Relaxed structures: Fr2NbBr6

Films of Fr2NbBr6 were cut with (110) or (111) faces. Each has the bulk's composition, and bare surfaces. Indices refer to the conventional cell of the ordered crystal (Fm-3m). The in-plane lattice was held at the bulk's, and all atoms relaxed.

Fr2NbBr6 (Fm-3m), relaxed in r2SCAN+SOC:
{"group": "Fm-3m", "cell": {"a": 10.997}, "sites": [["Br", "24e", 0, 0, 0.2351], ["Fr", "8c", 0.25, 0.25, 0.25], ["Nb", "4a", 0, 0, 0]]}

The (110) surface of Fr2NbBr6 (Fm-3m), 11.4 Å film, relaxed in r2SCAN+SOC:
27
Lattice="7.7769 0 0 0 10.9983 0 0 0 24.2376" pbc="T T F"
Br 2.041 5.499 6.438
Br 5.736 5.499 6.438
Br 3.888 2.915 8.247
Nb 3.888 5.499 8.192
Br 3.888 8.083 8.247
Fr 0 2.888 8.356
Fr 0 8.11 8.356
Br 2.083 5.499 10.088
Br 5.694 5.499 10.088
Br 1.825 0 10.273
Br 5.952 0 10.273
Nb 0 0 12.119
Br 0 2.592 12.119
Fr 3.888 2.746 12.119
Fr 3.888 8.252 12.119
Br 0 8.406 12.119
Br 1.825 0 13.965
Br 5.952 0 13.965
Br 2.083 5.499 14.149
Br 5.694 5.499 14.149
Fr 0 2.888 15.881
Fr 0 8.11 15.881
Br 3.888 2.915 15.991
Nb 3.888 5.499 16.046
Br 3.888 8.083 15.991
Br 2.041 5.499 17.799
Br 5.736 5.499 17.799

The (111) surface of Fr2NbBr6 (Fm-3m), 12.4 Å film, relaxed in r2SCAN:
18
Lattice="7.7764 0 0 -3.8882 6.7346 0 0 0 22.3227" pbc="T T F"
Fr 0 0 6.526
Br 3.888 0.128 6.487
Br 2.055 3.303 6.487
Br 5.722 3.303 6.487
Nb 3.888 2.245 7.956
Br 2.066 1.193 9.473
Br 5.711 1.193 9.473
Br 3.888 4.349 9.473
Fr 0 4.49 9.572
Fr 3.888 2.245 12.75
Br 0 2.385 12.849
Br -1.822 5.542 12.849
Br 1.822 5.542 12.849
Nb 0 4.49 14.366
Fr 0 0 15.797
Br -1.834 3.431 15.835
Br 1.834 3.431 15.835
Br 0 6.607 15.835

The (111) surface of Fr2NbBr6 (Fm-3m), 12.4 Å film, relaxed in PBEsol:
18
Lattice="7.6115 0 0 -3.8058 6.5918 0 0 0 22.3227" pbc="T T F"
Fr 0 0 6.624
Br 3.806 0.098 6.568
Br 1.988 3.247 6.568
Br 5.624 3.247 6.568
Nb 3.806 2.197 8.026
Br 1.998 1.153 9.529
Br 5.614 1.153 9.529
Br 3.806 4.285 9.529
Fr 0 4.395 9.604
Fr 3.806 2.197 12.719
Br 0 2.307 12.794
Br -1.808 5.439 12.794
Br 1.808 5.439 12.794
Nb 0 4.395 14.297
Fr 0 0 15.699
Br -1.818 3.345 15.755
Br 1.818 3.345 15.755
Br 0 6.494 15.755

The (111) surface of Fr2NbBr6 (Fm-3m), 12.4 Å film, relaxed in r2SCAN+SOC:
18
Lattice="7.7769 0 0 -3.8885 6.735 0 0 0 22.3227" pbc="T T F"
Fr 0 0 6.533
Br 3.888 0.127 6.486
Br 2.054 3.304 6.486
Br 5.723 3.304 6.486
Nb 3.888 2.245 7.954
Br 2.066 1.193 9.474
Br 5.711 1.193 9.474
Br 3.888 4.35 9.474
Fr 0 4.49 9.573
Fr 3.888 2.245 12.75
Br 0 2.385 12.849
Br -1.823 5.542 12.849
Br 1.823 5.542 12.849
Nb 0 4.49 14.369
Fr 0 0 15.789
Br -1.834 3.431 15.837
Br 1.834 3.431 15.837
Br 0 6.608 15.837
